Relaxed structures: Fm-3m CaSe(100) on F-43m AlP(110)

6 cells of CaSe(100) on 5 of AlP(110), with [01-3] along [1-11]; the film is strained by +3.2% and −2.7% in the plane and +0.1% along its normal. The learned potential PET-MAD placed the film on the substrate, for up to three pairs of terminations. DFT then relaxed up to 6 Å on each side of the interface, with the rest of the substrate held and the rest of the film rigid, and the same atoms of each slab alone.

The interface (50 Al, 42 Ca, 50 P and 42 Se atoms), relaxed in r2SCAN+rVV10:
184
Lattice="-7.7267 5.4636 0 -3.8633 -10.9272 0 0 0 51.84" pbc="T T F"
P -3.868 -9.705 6.777
P -7.732 -4.241 6.777
P -3.868 -4.241 6.777
P -7.732 1.223 6.777
P -3.868 1.223 6.777
Al -5.799 -8.601 7.384
Al -9.663 -3.137 7.384
Al -5.799 -3.137 7.384
Al -1.936 -3.137 7.384
Al -5.799 2.326 7.384
Al -3.864 -10.924 8.799
Al -7.728 -5.461 8.799
Al -3.864 -5.461 8.799
Al -7.728 0.003 8.799
Al -3.864 0.003 8.799
P -5.797 -6.829 8.893
P -9.66 -1.365 8.893
P -5.797 -1.365 8.893
P -1.934 -1.365 8.893
P -5.797 4.099 8.893
P -3.863 -9.585 10.792
Al -5.794 -8.21 10.831
P -7.727 -4.122 10.792
P -3.863 -4.122 10.792
Al -9.657 -2.747 10.831
Al -5.794 -2.747 10.831
Al -1.93 -2.747 10.831
P -7.727 1.342 10.792
P -3.863 1.342 10.792
Al -5.794 2.717 10.831
P -5.795 -6.83 12.739
Al -7.727 -5.464 12.739
Al -3.863 -5.464 12.739
P -9.658 -1.366 12.739
P -5.795 -1.366 12.739
P -1.932 -1.366 12.739
Al -7.727 0 12.739
Al -3.863 0 12.739
Al 0 0 12.739
P -5.795 4.098 12.739
P -3.863 -9.561 14.67
Al -5.795 -8.195 14.67
P -7.727 -4.098 14.67
P -3.863 -4.098 14.67
Al -9.658 -2.732 14.67
Al -5.795 -2.732 14.67
Al -1.932 -2.732 14.67
P -7.727 1.366 14.67
P -3.863 1.366 14.67
Al -5.795 2.732 14.67
P -5.795 -6.83 16.602
Al -7.727 -5.464 16.602
Al -3.863 -5.464 16.602
P -9.658 -1.366 16.602
P -5.795 -1.366 16.602
P -1.932 -1.366 16.602
Al -7.727 0 16.602
Al -3.863 0 16.602
Al 0 0 16.602
P -5.795 4.098 16.602
P -3.863 -9.561 18.534
Al -5.795 -8.195 18.534
P -7.727 -4.098 18.534
P -3.863 -4.098 18.534
Al -9.658 -2.732 18.534
Al -5.795 -2.732 18.534
Al -1.932 -2.732 18.534
P -7.727 1.366 18.534
P -3.863 1.366 18.534
Al -5.795 2.732 18.534
P -5.787 -6.797 20.437
Al -3.883 -0.045 20.416
Al -0.014 -0.025 20.422
Al -7.721 -5.446 20.452
Al -3.858 -5.423 20.54
P -9.666 -1.368 20.474
P -5.8 -1.419 20.497
P -1.946 -1.413 20.485
Al -7.721 -0.025 20.477
P -5.791 4.094 20.469
P -3.858 -9.49 22.299
Al -5.819 -8.183 22.34
P -3.88 1.411 22.284
P -7.686 -4.067 22.411
Al -1.943 -2.805 22.442
Al -9.621 -2.693 22.45
P -7.742 1.309 22.431
Al -5.868 2.705 22.405
Al -5.733 -2.676 22.545
P -3.89 -4.171 22.608
Al -7.753 5.132 23.749
Al -7.774 -5.919 23.799
Al -3.789 -0.285 23.838
P -5.905 -7.113 24.413
Al -3.932 -5.83 24.448
P -9.601 -1.48 24.418
P -1.904 -1.486 24.389
Al -7.764 -0.009 24.419
P -5.883 3.978 24.388
P -5.712 -1.311 24.486
Se -8.158 1.228 26.585
Se -4.348 -5.613 26.994
Ca -3.699 -2.828 26.973
Ca -7.339 4.061 27.148
Ca -5.512 -8.501 27.204
Se -10.389 -4.12 27.241
Ca -9.317 -1.446 27.282
Se -8.336 -7.727 27.438
Ca -7.514 -4.974 27.44
Se -2.598 -0.262 27.389
Ca -5.428 0.443 27.359
Se -6.542 -2.31 27.516
Se -3.498 -3.127 30.139
Se -5.446 -8.541 30.215
Ca -4.483 -5.822 30.24
Ca -10.359 -4.076 30.201
Se -9.383 -1.309 30.227
Ca -2.572 -0.38 30.245
Se -7.441 4.093 30.177
Ca -8.38 -7.713 30.276
Se -7.406 -4.983 30.291
Ca -6.439 -2.246 30.307
Se -5.534 0.499 30.27
Ca -8.397 1.395 30.285
Ca -5.485 -8.602 33.193
Se -8.383 -7.691 33.193
Se -4.519 -5.87 33.193
Ca -7.417 -4.959 33.193
Se -10.314 -4.049 33.193
Ca -3.554 -3.138 33.193
Se -6.451 -2.228 33.193
Ca -9.349 -1.317 33.193
Se -2.588 -0.406 33.193
Ca -5.485 0.504 33.193
Se -8.383 1.415 33.193
Ca -7.417 4.147 33.193
Se -5.485 -8.602 36.157
Ca -8.383 -7.691 36.157
Ca -4.519 -5.87 36.157
Se -7.417 -4.959 36.157
Ca -10.314 -4.049 36.157
Se -3.554 -3.138 36.157
Ca -6.451 -2.228 36.157
Se -9.349 -1.317 36.157
Ca -2.588 -0.406 36.157
Se -5.485 0.504 36.157
Ca -8.383 1.415 36.157
Se -7.417 4.147 36.157
Ca -5.485 -8.602 39.122
Se -8.383 -7.691 39.122
Se -4.519 -5.87 39.122
Ca -7.417 -4.959 39.122
Se -10.314 -4.049 39.122
Ca -3.554 -3.138 39.122
Se -6.451 -2.228 39.122
Ca -9.349 -1.317 39.122
Se -2.588 -0.406 39.122
Ca -5.485 0.504 39.122
Se -8.383 1.415 39.122
Ca -7.417 4.147 39.122
Se -5.485 -8.602 42.057
Ca -8.377 -7.693 42.099
Ca -4.514 -5.872 42.099
Se -7.417 -4.96 42.057
Ca -10.309 -4.051 42.099
Se -3.554 -3.138 42.057
Ca -6.445 -2.23 42.099
Se -9.348 -1.317 42.057
Ca -2.582 -0.408 42.099
Se -5.485 0.504 42.057
Ca -8.377 1.413 42.099
Se -7.417 4.146 42.057
Ca -5.48 -8.603 44.948
Ca -7.412 -4.961 44.948
Ca -3.548 -3.14 44.948
Ca -9.343 -1.318 44.948
Ca -5.48 0.503 44.948
Ca -7.412 4.145 44.948
Se -8.379 -7.692 45.064
Se -4.515 -5.871 45.064
Se -10.31 -4.05 45.064
Se -6.447 -2.228 45.064
Se -2.584 -0.407 45.064
Se -8.379 1.414 45.064

The strained slab of Fm-3m CaSe(100) alone (42 Ca and 42 Se atoms), relaxed in r2SCAN+rVV10:
84
Lattice="-7.7267 5.4636 0 -3.8633 -10.9272 0 0 0 32" pbc="T T F"
Se -8.389 -7.693 7.094
Se -4.526 -5.874 7.094
Se -10.322 -4.052 7.094
Se -6.457 -2.231 7.093
Se -2.595 -0.409 7.093
Se -8.388 1.411 7.093
Ca -5.489 -8.606 7.209
Ca -7.422 -4.963 7.21
Ca -3.557 -3.144 7.209
Ca -9.352 -1.322 7.21
Ca -5.484 0.497 7.21
Ca -7.42 4.142 7.21
Se -5.494 -8.605 10.1
Ca -8.389 -7.695 10.058
Ca -4.525 -5.874 10.059
Se -7.425 -4.962 10.1
Ca -10.32 -4.053 10.059
Se -3.562 -3.14 10.1
Ca -6.457 -2.232 10.058
Se -9.357 -1.319 10.1
Ca -2.594 -0.41 10.058
Se -5.494 0.502 10.1
Ca -8.388 1.411 10.058
Se -7.426 4.144 10.099
Ca -5.494 -8.604 13.036
Se -8.392 -7.693 13.036
Se -4.528 -5.872 13.036
Ca -7.426 -4.961 13.036
Se -10.323 -4.051 13.036
Ca -3.563 -3.14 13.036
Se -6.46 -2.23 13.036
Ca -9.358 -1.319 13.036
Se -2.597 -0.408 13.036
Ca -5.494 0.502 13.036
Se -8.392 1.413 13.036
Ca -7.426 4.145 13.036
Se -5.494 -8.604 16
Ca -8.392 -7.693 16
Ca -4.528 -5.872 16
Se -7.426 -4.961 16
Ca -10.323 -4.051 16
Se -3.563 -3.14 16
Ca -6.46 -2.23 16
Se -9.358 -1.319 16
Ca -2.597 -0.408 16
Se -5.494 0.502 16
Ca -8.392 1.413 16
Se -7.426 4.145 16
Ca -5.494 -8.604 18.965
Se -8.392 -7.693 18.965
Se -4.528 -5.872 18.965
Ca -7.426 -4.961 18.965
Se -10.323 -4.051 18.965
Ca -3.563 -3.14 18.965
Se -6.46 -2.23 18.965
Ca -9.358 -1.319 18.965
Se -2.597 -0.408 18.965
Ca -5.494 0.502 18.965
Se -8.392 1.413 18.965
Ca -7.426 4.145 18.965
Se -5.494 -8.604 21.9
Ca -8.386 -7.695 21.942
Ca -4.523 -5.874 21.942
Se -7.426 -4.962 21.9
Ca -10.318 -4.053 21.942
Se -3.563 -3.14 21.9
Ca -6.454 -2.232 21.942
Se -9.357 -1.319 21.9
Ca -2.591 -0.41 21.942
Se -5.494 0.502 21.9
Ca -8.386 1.411 21.942
Se -7.426 4.144 21.9
Ca -5.489 -8.605 24.791
Ca -7.421 -4.963 24.791
Ca -3.557 -3.142 24.791
Ca -9.352 -1.32 24.791
Ca -5.489 0.501 24.791
Ca -7.421 4.143 24.791
Se -8.388 -7.694 24.907
Se -4.524 -5.873 24.907
Se -10.319 -4.052 24.907
Se -6.456 -2.231 24.907
Se -2.593 -0.409 24.907
Se -8.388 1.412 24.907
